Relaxed structures: amorphous SiO2/HfO2 with an oxide layer of 50% Na and 50% W

Each slab has the added oxide between SiO2 below and HfO2 above. Learned potentials melted, quenched and relaxed it. DFT then relaxed only its middle, for up to 12 steps.

A slab (Hf24Na4O110Si24W4), relaxed in r2SCAN:
166
Lattice="10.5 0 0 0 10.5 0 0 0 29" pbc="T T F"
O 4.976 3.59 5.064
O 7.311 4.863 5.116
O 5.118 6.359 5.124
O 6.064 8.851 5.176
O 5.819 0.955 5.265
O 8.28 0.032 5.397
O 0.345 1.408 5.443
O 8.697 2.614 5.37
O 3.318 1.573 5.542
Si 5.746 4.946 5.58
Si 4.845 2.131 5.816
O 3.46 8.271 5.779
Si 6.719 10.214 5.801
Si 9.296 1.217 5.946
Si 8.514 4.124 5.928
O 9.864 5.05 5.873
Si 5.002 7.804 5.854
Si 1.825 1.175 6.12
O 1.703 10.051 6.126
O 1.164 7.209 6.331
Si 2.095 8.552 6.606
Si 0.31 5.913 6.905
O 5.679 4.941 7.213
O 5.481 2.404 7.326
O 1.847 2.175 7.408
O 7.958 3.794 7.424
O 6.62 9.999 7.438
O 5.318 7.782 7.454
O 9.252 0.925 7.576
O 1.253 4.799 7.638
Si 6.4 3.652 7.897
O 9.771 6.56 7.931
O 2.117 8.838 8.204
Si 1.799 3.466 8.387
Si 5.643 9.071 8.387
O 8.858 8.914 8.605
O 4.357 10.012 8.705
Si 8.867 0.021 8.871
O 3.184 3.9 9.173
Si 9.33 7.465 9.161
Si 2.881 9.665 9.408
O 6.441 3.676 9.479
O 0.863 2.863 9.604
O 6.484 8.611 9.649
O 7.587 0.628 9.704
O 2.379 0.664 9.904
O 8.193 6.555 9.893
O 10.078 0.153 9.963
O 0.031 7.663 10.223
Si 1.624 1.884 10.673
O 2.729 8.728 10.711
Si 3.35 4.275 10.772
Si 6.337 3.705 11.069
O 2.904 5.789 11.067
O 4.768 7.523 11.069
Si 6.061 8.443 11.201
Si 7.176 0.734 11.288
O 4.829 4.156 11.438
O 2.538 3.002 11.501
Si 8.006 6.297 11.48
Si 10.018 0.156 11.579
O 6.571 2.202 11.614
Si 3.19 7.379 11.627
O 7.339 4.824 11.721
O 6.168 10.013 11.72
O 0.689 1.278 11.894
Si 0.032 7.649 11.86
O 7.116 7.536 12.048
O 8.578 0.653 12.119
O 9.441 6.475 12.21
O 10.26 9.218 12.259
O 1.526 7.32 12.375
O 3.671 7.528 13.221
Na 1.235 2.584 13.723
Na 4.797 5.747 14.082
O 0.053 7.455 14.416
Hf 2.073 7.618 14.461
O 4.927 1.195 14.794
O 2.107 0.692 15.155
O 9.926 2.379 15.2
O 2.431 5.9 15.283
O 3.103 3.337 15.424
O 7.957 7.473 15.564
W 3.535 1.581 15.721
O 9.846 5.158 15.848
O 3.478 8.464 16.01
O 5.933 5.763 16.193
O 1.163 8.531 16.225
Hf 9.975 7.275 16.257
Na 0.227 0.147 16.491
W 9.622 3.493 16.492
O 7.753 3.667 16.586
Hf 2.569 4.749 16.916
W 6.96 6.995 16.939
O 0.904 3.64 17.241
O 6.13 8.517 17.403
O 3.835 1.377 17.497
W 2.545 8.145 17.505
O 9.342 8.897 17.52
O 1.041 6.539 17.637
O 3.595 6.524 17.686
O 4.333 3.931 17.757
O 8.53 6.293 17.804
Hf 6.35 4.052 17.937
O 9.334 2.335 18.086
O 3.878 9.237 18.422
O 1.375 9.363 18.544
O 6.224 5.984 18.748
O 6.218 2.227 18.776
O 7.531 0.061 19.329
Hf 4.178 2.311 19.34
O 2.424 4.719 19.256
Hf 5.933 9.265 19.299
Na 0.774 2.671 19.36
Hf 9.22 9.326 19.406
Hf 8.195 2.002 19.638
O 7.673 4.072 19.573
Hf 4.143 5.962 19.585
Hf 0.983 6.05 19.6
O 2.43 1.301 19.715
O 7.567 8.037 19.738
Hf 8.17 6.02 19.829
O 2.461 7.423 19.815
Hf 2.733 9.91 19.919
O 4.816 0.417 20.143
O 10.13 4.641 20.134
O 10.027 7.494 20.144
O 9.895 0.687 20.159
O 4.864 4.135 20.224
O 4.999 7.735 20.255
O 3.575 2.448 21.804
O 8.826 2.444 21.804
O 3.577 5.941 21.799
O 8.825 5.946 21.799
O 3.575 9.457 21.797
O 8.823 9.456 21.795
O 0.85 2.446 22.003
O 6.101 2.443 21.993
O 0.847 5.943 21.996
O 6.099 5.939 22
O 0.848 9.448 21.993
O 6.097 9.443 21.996
Hf 4.982 0.693 22.285
Hf 10.232 0.696 22.288
Hf 4.982 4.19 22.29
Hf 10.234 4.193 22.291
Hf 4.988 7.691 22.286
Hf 10.235 7.696 22.283
Hf 2.318 2.444 23.39
Hf 7.565 2.441 23.386
Hf 2.32 5.943 23.382
Hf 7.57 5.94 23.385
Hf 2.319 9.448 23.38
Hf 7.57 9.445 23.382
O 1.166 0.693 23.814
O 3.608 0.696 23.759
O 6.415 0.693 23.811
O 8.857 0.693 23.76
O 1.169 4.197 23.817
O 3.61 4.195 23.763
O 6.418 4.189 23.815
O 8.857 4.195 23.759
O 1.173 7.696 23.805
O 3.612 7.697 23.752
O 6.423 7.691 23.811
O 8.862 7.697 23.752

A slab (Hf24Na4O110Si24W4), relaxed in r2SCAN:
166
Lattice="10.5 0 0 0 10.5 0 0 0 30" pbc="T T F"
O 4.485 0.013 5.031
O 4.401 7.62 5.093
O 4.502 2.638 5.577
Si 3.951 9.093 5.63
O 2.312 8.982 5.671
O 3.802 5.15 5.773
Si 5.057 1.201 6.028
O 6.688 1.162 6.193
O 2.048 3.235 6.405
Si 3.596 3.694 6.421
Si 4.222 6.594 6.374
O 0.42 6.954 6.808
Si 1.615 8.083 6.88
O 10.227 4.294 7.03
O 8.996 0.065 7.08
O 5.656 6.439 7.116
O 4.698 9.013 7.093
O 8.428 6.353 7.306
O 2.917 7.122 7.289
Si 7.608 0.792 7.509
O 4.47 0.941 7.545
Si 0.862 3.185 7.505
Si 9.959 5.845 7.547
O 0.477 1.61 7.688
O 0.916 9.347 7.681
Si 10.395 0.1 7.942
O 4.059 3.789 7.969
Si 6.963 6.134 8.008
Si 5.059 10.08 8.241
O 6.933 4.547 8.299
O 8.03 2.126 8.38
O 6.671 10.283 8.408
O 1.39 3.783 8.932
O 10.057 5.53 9.16
Si 7.354 3.324 9.261
O 6.871 7.035 9.315
Si 4.553 3.929 9.509
O 9.941 10.486 9.485
O 4.26 9.77 9.626
O 5.856 2.93 9.789
O 4.764 5.533 9.864
Si 0.673 4.683 10.056
O 10.083 8.011 10.401
Si 5.93 6.473 10.515
O 3.546 3.385 10.636
O 8.25 3.672 10.586
Si 9.451 9.475 10.636
O 7.825 9.425 10.657
O 1.341 5.973 10.789
Si 4.018 10.046 11.24
O 0.377 3.669 11.302
O 5.656 7.834 11.33
O 6.765 5.514 11.437
Si 0.138 6.89 11.44
O 3.256 0.951 11.485
Si 6.645 9.082 11.697
O 9.375 5.923 11.831
O 5.556 10.285 11.787
Si 8.152 4.827 11.857
Na 7.037 1.969 11.994
Si 3.619 2.463 11.975
O 3.182 8.878 12.019
O 9.946 10.048 12.025
O 0.852 7.644 12.658
O 4.987 2.495 12.82
Si 0.84 3.196 12.795
O 2.464 3.117 12.917
O 0.255 1.727 12.996
O 7.416 8.91 13.106
Si 2.109 8.507 13.23
O 7.885 4.158 13.264
Si 0.101 0.162 13.352
O 1.52 9.956 13.692
O 6.457 6.567 13.907
O 0.415 4.197 13.99
O 6.948 1.292 14.128
O 2.612 7.603 14.485
O 9.606 10.459 14.571
Na 3.075 5.09 14.74
W 6.623 8.243 14.678
O 5.03 8.848 14.687
W 5.487 2.243 14.784
O 5.351 4.041 14.963
O 4 1.437 15.139
Hf 7.183 5.147 15.193
O 9.122 5.595 15.329
Hf 8.429 1.118 15.615
O 10.34 2.245 15.678
O 8.168 3.267 15.664
W 10.074 4.066 15.756
O 7.438 9.538 15.867
O 6.95 7.105 16.199
O 3.024 9.547 16.304
Na 1.974 1.046 16.387
O 6.288 1.915 16.512
W 2.591 7.888 16.49
O 3.868 6.479 16.598
O 0.968 4.75 16.698
O 0.838 7.671 16.712
Na 5.003 0.007 16.921
O 6.562 4.639 17.284
O 8.836 1.388 17.605
O 9.256 4.077 17.685
Hf 7.354 8.488 17.775
Hf 7.463 2.936 17.947
O 3.941 3.862 17.984
Hf 4.907 5.538 18.049
O 1.34 2.575 18.171
O 9.147 8.294 18.21
O 1.057 10.155 18.329
O 3.605 0.831 18.418
O 2.661 7.996 18.417
O 6.961 10.325 18.355
O 6.329 6.992 18.735
Hf 0.463 4.409 18.753
Hf 10.405 1.166 18.915
Hf 0.482 8.153 18.85
Hf 3.111 2.539 19.194
O 4.939 9.184 19.21
Hf 3.035 9.788 19.648
O 0.36 6.234 19.684
O 6.711 2.366 19.751
O 9.996 3.054 19.96
O 4.373 5.808 20.038
Hf 6.206 0.225 20.115
O 9.582 0.204 20.335
O 1.91 4.11 20.252
Hf 5.445 7.575 20.469
O 1.364 8.884 20.532
O 1.825 1.365 20.621
O 4.327 3.09 20.802
O 4.295 0.437 20.985
O 6.861 9.049 20.99
O 9.496 8.1 21.146
O 3.833 8.345 21.352
Hf 3.34 4.79 21.625
Hf 0.598 2.983 21.688
Hf 0.206 6.631 21.93
Hf 0.067 9.908 21.922
Hf 5.942 2.914 21.988
O 6.522 6.749 21.99
O 6.781 0.922 22.113
O 2.236 6.293 22.258
Hf 3.139 1.202 22.493
O 10.329 4.626 22.539
O 10.288 1.458 22.636
Hf 8.002 8.245 22.575
O 2.387 3.13 22.665
O 7.809 3.333 22.831
O 5.021 4.754 22.767
O 1.854 10.257 22.797
O 0.767 8.168 23.045
Hf 2.859 8.326 23.048
O 8.944 9.924 23.192
O 4.856 1.944 23.317
O 9.065 6.667 23.281
Hf 5.895 0.009 23.73
O 3.976 10.058 23.749
Hf 8.577 1.583 23.751
Hf 5.663 6.467 23.79
O 6.461 8.537 23.901
Hf 8.702 4.71 23.966
O 3.909 7.198 24.293
O 7.048 5.468 24.764
O 7.135 0.89 24.921
O 9.3 3.054 24.87

A slab (Hf24Na4O110Si24W4), relaxed in r2SCAN:
166
Lattice="10.5 0 0 0 10.5 0 0 0 29" pbc="T T F"
O 0.985 2.749 5.026
O 1.237 5.369 5.152
O 4.037 5.784 5.224
O 2.121 0.061 5.4
O 10.129 0.573 5.401
O 2.299 7.861 5.378
O 9.185 4.072 5.608
Si 1.067 1.28 5.735
Si 0.334 4.105 5.723
O 6.572 4.59 5.711
Si 2.515 6.272 5.701
O 8.583 8.67 5.705
O 7.373 2.01 5.788
O 6.233 7.219 5.771
Si 5.492 5.781 6.037
Si 7.741 3.559 6.239
O 6.373 9.893 6.245
Si 1.964 9.177 6.275
Si 9.562 9.841 6.313
Si 7.108 8.425 6.404
Si 7.122 0.737 6.803
O 0.416 9.106 6.825
O 8.574 0.166 7.33
O 1.441 1.63 7.304
O 0.587 4.054 7.324
O 2.531 6.176 7.318
O 5.068 5.57 7.598
O 2.905 9.26 7.601
O 7.752 3.458 7.895
O 3.155 3.699 7.868
Si 1.657 3.068 8.04
O 7.347 8.009 7.964
O 6.284 1.317 8.059
Si 3.575 5.255 8.152
Si 7.043 2.508 9.024
Si 2.688 9.049 9.171
Si 7.858 8.249 9.43
O 1.306 8.245 9.517
O 9.297 8.993 9.487
O 1.288 2.847 9.604
O 3.512 5.359 9.742
O 2.548 0.018 9.864
O 8.364 2.529 10.036
O 8.056 6.75 9.992
O 3.853 8.241 9.957
O 5.861 2.896 10.063
Si 0.043 8.638 10.442
O 6.854 9.062 10.402
Si 1.246 2.85 11.224
Si 3.42 5.049 11.335
Si 8.738 3.426 11.373
O 0.427 9.928 11.37
Si 1.979 10.467 11.384
O 9.031 5.034 11.524
Si 8.728 6.598 11.459
O 10.142 7.435 11.466
Si 3.719 8.004 11.589
Si 5.832 3.072 11.713
O 2.138 4.11 11.711
O 10.217 2.847 11.77
O 1.95 1.505 11.906
O 4.756 4.296 11.877
O 3.173 6.527 11.934
Si 6.63 8.707 11.972
O 2.75 9.224 12.118
O 7.359 3.355 12.229
O 5.19 8.037 12.218
O 7.712 7.51 12.405
O 5.398 1.778 12.543
O 6.728 9.99 12.906
Si 5.682 0.571 13.685
Na 0.49 8.68 13.771
O 4.263 0.033 14.056
Na 2.839 1.877 14.188
O 1.891 7.049 14.241
O 5.841 5.396 14.544
O 9.29 6.494 14.587
Na 6.779 7.351 14.574
O 6.558 0.99 14.974
O 1.313 10.495 15.03
O 9.18 0.748 15.315
O 4.418 2.859 15.502
O 3.52 5.309 15.663
O 0.939 2.568 15.849
W 5.5 4.228 15.802
W 2.321 6.56 15.84
O 7.139 3.488 15.979
W 0.252 0.895 16.113
Na 3.552 10.306 16.096
O 0.768 5.446 16.21
W 9.467 6.759 16.291
O 3.481 7.998 16.294
O 7.965 7.819 16.41
O 0.431 7.918 16.441
Hf 7.538 1.551 16.569
O 9.103 5.215 17.316
Hf 0.296 3.816 17.413
O 9.454 2.187 17.516
O 5.197 4.507 17.614
O 0.258 10.399 17.674
O 2.684 1.311 17.759
O 7.889 10.461 17.795
O 5.824 1.759 17.861
O 2.262 3.914 18.028
O 2.265 6.693 18.013
O 5.88 6.933 18.027
Hf 4.096 7.923 18.237
Hf 3.995 2.775 18.255
O 9.328 7.504 18.432
Hf 7.355 8.39 18.43
O 5.444 9.416 18.481
Hf 0.77 8.285 18.596
O 2.633 9.211 18.817
O 0.265 4.538 19.328
Hf 2.059 0.522 19.512
Hf 6.123 0.546 19.526
Hf 9.291 0.549 19.452
O 7.524 4.511 19.479
Hf 5.807 5.455 19.514
Hf 9.086 5.693 19.547
Hf 2.265 5.336 19.57
O 4.072 4.227 19.8
O 4.061 1.467 19.927
O 0.497 1.736 19.944
O 0.33 9.668 19.944
O 7.676 1.734 20.006
O 4 6.831 19.954
O 7.415 6.988 20.016
O 7.672 9.647 19.998
O 0.715 6.899 20.051
O 2.288 0.527 21.646
O 5.797 0.531 21.644
O 9.298 0.53 21.639
O 2.286 5.779 21.648
O 5.795 5.784 21.644
O 9.293 5.784 21.65
O 2.291 3.052 21.846
O 5.793 3.055 21.836
O 9.292 3.058 21.837
O 2.301 8.305 21.843
O 5.8 8.307 21.834
O 9.303 8.305 21.842
Hf 0.54 1.937 22.129
Hf 4.043 1.94 22.131
Hf 7.545 1.94 22.125
Hf 0.55 7.188 22.136
Hf 4.05 7.191 22.129
Hf 7.55 7.191 22.13
Hf 2.292 4.523 23.231
Hf 5.795 4.525 23.225
Hf 9.292 4.524 23.231
Hf 2.301 9.773 23.231
Hf 5.802 9.773 23.226
Hf 9.303 9.776 23.227
O 0.544 0.562 23.601
O 4.046 0.564 23.599
O 7.554 0.564 23.595
O 0.544 5.812 23.608
O 4.042 5.815 23.597
O 7.541 5.816 23.603
O 0.538 3.371 23.658
O 4.046 3.375 23.656
O 7.542 3.374 23.654
O 0.554 8.62 23.663
O 4.056 8.623 23.658
O 7.549 8.624 23.656

A slab (Hf24Na4O110Si24W4), relaxed in r2SCAN:
166
Lattice="10.5 0 0 0 10.5 0 0 0 30" pbc="T T F"
O 5.09 1.649 5.506
O 2.459 2.173 5.522
O 3.092 10.142 5.489
O 7.808 2.2 5.771
O 2.63 7.328 5.796
Si 3.602 1.123 5.991
O 6.095 4.151 6.033
O 10.441 2.784 6.086
O 9.418 0.23 6.249
Si 6.279 2.517 6.223
O 2.141 4.635 6.179
O 0.182 6.115 6.241
Si 3.26 8.761 6.339
Si 1.507 3.139 6.418
Si 9.194 1.832 6.548
Si 1.749 6.162 6.572
O 4.846 8.746 6.562
O 8.343 5.433 6.678
O 9.32 8.074 6.806
Si 6.777 5.261 7.023
O 6.265 6.781 6.978
O 7.219 9.412 7.101
Si 9.443 6.507 7.177
Si 8.832 9.543 7.202
Si 6.088 8.315 7.468
O 3.617 1.126 7.622
O 6.202 2.205 7.822
O 2.619 8.9 7.817
O 1.699 2.822 8.013
O 8.988 1.961 8.172
O 1.749 6.509 8.179
O 6.53 4.688 8.523
Si 3.077 2.262 8.649
O 4.138 3.494 8.749
O 9.324 9.931 8.701
O 9.465 6.393 8.809
Si 5.746 3.326 8.9
Si 2.61 7.685 8.891
O 5.972 8.357 9.101
O 3.969 6.852 9.205
Si 9.183 0.888 9.385
O 2.959 1.644 10.123
Si 5.208 7.367 10.125
O 1.921 8.461 10.085
O 0.021 1.133 10.261
O 7.94 0.834 10.425
O 6.049 2.84 10.386
Si 9.346 6.604 10.445
O 5.985 6.064 10.622
O 8.582 7.945 11.013
O 8.471 5.382 11.117
O 0.296 6.828 11.21
Si 1.193 8.171 11.479
O 4.833 8.186 11.451
Si 3.102 1.381 11.708
Si 0.266 0.67 11.807
Si 6.985 5.615 11.811
O 0.454 9.544 11.902
O 3.575 10.358 11.909
Si 7.87 0.661 12.044
Si 5.815 2.831 11.972
O 1.581 1.492 12.304
O 4.238 2.439 12.318
O 6.331 4.288 12.497
O 2.453 7.902 12.475
Si 3.811 8.865 12.483
O 7.385 9.671 12.475
O 9.375 0.987 12.596
O 6.764 1.694 12.622
Si 8.034 8.186 12.555
O 7.099 6.876 12.836
O 9.054 8.2 13.84
O 4.28 8.964 14.017
Na 2.506 6.412 14.403
O 2.895 0.749 14.683
O 4.653 5.956 14.867
O 1.834 8.462 15.027
Na 4.029 2.627 15.213
O 9.948 10.406 15.265
W 3.098 9.659 15.384
W 8.905 8.944 15.601
O 7.281 9.42 15.601
O 0.78 5.404 15.817
O 10.428 2.706 16.422
O 5.234 3.938 16.529
W 4.982 5.683 16.571
O 2.467 3.404 16.715
O 9.168 7.415 16.685
Na 1.05 7.445 16.845
O 1.737 10.16 16.848
O 4.121 9.685 16.885
W 0.918 4.16 17.022
O 6.562 6.506 16.985
Hf 0.125 0.791 17.054
O 3.403 6.665 17.091
O 9.231 9.807 17.492
O 9.93 4.348 18.398
Hf 8.139 6.674 18.351
O 1.538 1.243 18.649
O 1.736 5.077 18.643
Hf 2.913 10.035 18.603
O 4.64 5.289 18.674
O 9.551 1.448 18.794
Na 3.278 3.047 18.818
O 1.687 8.279 18.818
O 7.044 1.51 18.898
O 7.369 4.86 18.899
O 7.284 8.415 18.894
Hf 8.154 10.282 19.147
Hf 8.361 3.136 19.236
Hf 3.21 6.678 19.177
O 4.207 8.527 19.305
O 4.214 0.8 19.365
O 9.786 6.79 19.697
Hf 0.495 4.817 20.27
Hf 5.745 4.914 20.337
Hf 0.53 1.431 20.363
Hf 5.63 1.588 20.409
Hf 5.83 8.196 20.431
Hf 0.473 8.329 20.386
O 9.669 9.931 20.381
O 4.634 3.266 20.507
O 1.694 3.143 20.749
O 9.721 3.192 20.677
O 1.713 6.567 20.82
O 4.528 6.558 20.781
O 7.075 6.626 20.801
O 1.759 10.14 20.767
O 6.753 10.123 20.793
O 7.117 3.171 20.865
O 0.614 1.382 22.477
O 5.863 1.377 22.488
O 0.609 4.877 22.477
O 5.859 4.872 22.49
O 0.611 8.379 22.479
O 5.86 8.368 22.49
O 3.143 1.376 22.672
O 8.391 1.375 22.682
O 3.139 4.881 22.675
O 8.386 4.872 22.69
O 3.14 8.379 22.674
O 8.389 8.374 22.685
Hf 2.025 3.128 22.956
Hf 7.274 3.122 22.977
Hf 2.024 6.629 22.958
Hf 7.274 6.623 22.977
Hf 2.026 10.129 22.958
Hf 7.278 10.124 22.972
Hf 4.609 1.375 24.069
Hf 9.867 1.375 24.067
Hf 4.608 4.876 24.071
Hf 9.866 4.873 24.069
Hf 4.608 8.375 24.071
Hf 9.864 8.375 24.068
O 0.662 3.128 24.434
O 5.904 3.122 24.449
O 0.66 6.626 24.435
O 5.905 6.62 24.449
O 0.66 10.13 24.433
O 5.904 10.124 24.44
O 3.462 3.127 24.485
O 8.719 3.122 24.502
O 3.462 6.629 24.49
O 8.72 6.626 24.498
O 3.461 10.127 24.493
O 8.718 10.126 24.499

A slab (Hf24Na4O110Si24W4), relaxed in r2SCAN:
166
Lattice="10.5 0 0 0 10.5 0 0 0 30" pbc="T T F"
O 4.387 8.602 5.45
O 2.157 7.042 5.59
O 7.006 9.18 5.615
O 1.742 9.541 5.668
O 4.971 0.527 5.86
O 9.665 8.575 5.878
Si 2.89 8.423 6.026
Si 5.517 9.542 6.167
O 5.868 2.868 6.305
O 2.182 4.626 6.33
O 10.315 5.756 6.27
O 10.125 0.453 6.398
O 7.888 6.806 6.374
Si 8.16 8.385 6.449
O 8.047 4.34 6.474
Si 0.329 9.527 6.488
O 3.144 2.26 6.613
Si 1.388 6 6.567
Si 4.702 1.822 6.771
O 0.4 2.81 6.788
Si 8.85 5.644 6.939
Si 1.938 3.24 7.093
Si 7.188 3.207 7.196
Si 9.874 1.693 7.37
O 8.286 2.009 7.352
O 3.113 8.473 7.643
O 5.635 9.435 7.78
O 8.072 8.752 8.043
O 0.643 9.047 8.025
O 1.496 6.551 8.099
O 4.987 1.571 8.364
O 8.966 5.626 8.562
Si 1.843 8.073 8.567
O 1.97 3.516 8.678
O 6.578 3.609 8.666
O 10.328 1.296 8.854
Si 6.776 9.222 8.907
Si 5.477 2.698 9.443
O 7.266 0.032 9.724
O 4.156 3.413 9.995
O 6.066 8.255 10.013
Si 2.571 3.127 10.107
Si 9.233 5.827 10.116
O 2.209 8.255 10.111
Si 0.424 1.153 10.369
O 2.01 1.621 10.397
O 0.328 5.931 10.393
O 6.144 2.131 10.781
O 8.524 7.139 10.756
O 8.697 4.591 11.037
Si 6.785 0.715 11.117
O 10.106 2.28 11.226
O 2.111 4.147 11.248
O 0.168 10.268 11.16
Si 5.657 8.615 11.539
Si 1.21 5.4 11.645
Si 2.557 8.087 11.684
O 5.692 10.215 11.777
O 4.172 8.138 11.934
O 7.976 0.927 12.144
O 2.136 6.605 12.17
Si 8.343 7.46 12.352
Si 9.269 1.808 12.524
O 6.772 7.939 12.534
Si 9.114 4.646 12.617
O 1.825 9.189 12.615
O 9.544 8.49 12.697
O 0.189 4.958 12.809
Si 0.2 9.732 12.84
O 8.374 6.01 13.178
O 8.835 3.196 13.294
O 10.145 0.76 13.401
O 1.77 2.656 13.923
O 6.311 2.188 14.231
Na 5.922 6.89 14.605
O 0.424 9.37 14.578
Na 3.127 9.61 14.724
O 3.527 7.224 15.006
O 8.163 8.037 15.011
O 3.948 1.649 15.405
W 2.548 2.789 15.439
O 0.724 6.236 15.372
O 5.496 9.995 15.463
W 6.036 1.261 15.641
Hf 10.128 7.948 15.579
Na 9.957 1.207 15.687
O 2.864 4.598 15.815
O 7.707 0.558 16.027
W 2.418 6.475 16.114
Hf 7.258 9.058 16.419
O 1.424 2.139 16.621
O 1.539 8.073 16.807
O 5.877 7.706 16.936
O 5.832 2.234 17.189
O 8.977 2.604 17.278
O 9.123 8.529 17.253
O 3.124 6.443 17.82
O 7.01 9.512 18.629
Na 1.855 2.787 18.811
O 10.473 4.191 18.81
W 9.052 3.008 18.942
O 3.976 3.742 18.898
O 7.397 4.179 18.861
O 0.212 6.79 18.878
Hf 1.953 7.922 18.916
Hf 5.598 7.908 18.858
O 3.78 8.983 18.876
O 0.425 9.345 18.979
Hf 5.739 2.845 19.109
O 7.448 6.997 19.088
Hf 9.187 8.034 19.252
O 10.124 1.661 19.62
O 7.607 1.815 19.685
O 5.246 1.096 20.027
O 2.265 1.028 20.073
O 5.279 6.34 20.1
O 2.22 6.438 20.318
Hf 7.1 0.02 20.364
Hf 0.544 0.117 20.443
Hf 3.712 5.024 20.395
Hf 0.337 5.38 20.431
Hf 3.748 10.299 20.43
Hf 7.351 5.475 20.451
O 9.135 6.575 20.81
O 8.952 9.507 20.756
O 5.633 3.95 20.916
O 1.947 3.998 20.921
O 8.998 4.021 20.88
O 2.054 9.091 20.915
O 5.588 9.143 20.867
O 0.283 5.13 22.539
O 3.783 5.131 22.541
O 7.285 5.128 22.54
O 0.291 10.381 22.535
O 3.79 10.376 22.536
O 7.285 10.38 22.538
O 0.284 2.605 22.733
O 3.787 2.603 22.726
O 7.282 2.602 22.731
O 7.288 7.85 22.728
O 0.281 7.854 22.734
O 3.784 7.851 22.737
Hf 2.035 3.72 23.019
Hf 5.533 3.722 23.021
Hf 9.033 3.72 23.021
Hf 2.034 8.967 23.019
Hf 5.537 8.968 23.02
Hf 9.034 8.97 23.019
Hf 0.286 1.132 24.119
Hf 3.787 1.132 24.118
Hf 7.283 1.134 24.122
Hf 0.279 6.382 24.125
Hf 3.781 6.382 24.126
Hf 7.285 6.384 24.123
O 2.038 2.278 24.543
O 5.532 2.283 24.549
O 9.032 2.283 24.548
O 2.032 5.086 24.495
O 5.531 5.09 24.496
O 9.032 5.09 24.495
O 2.028 7.529 24.549
O 5.537 7.531 24.547
O 2.039 10.336 24.49
O 5.538 10.339 24.492
O 9.038 10.343 24.487
O 9.03 7.534 24.554
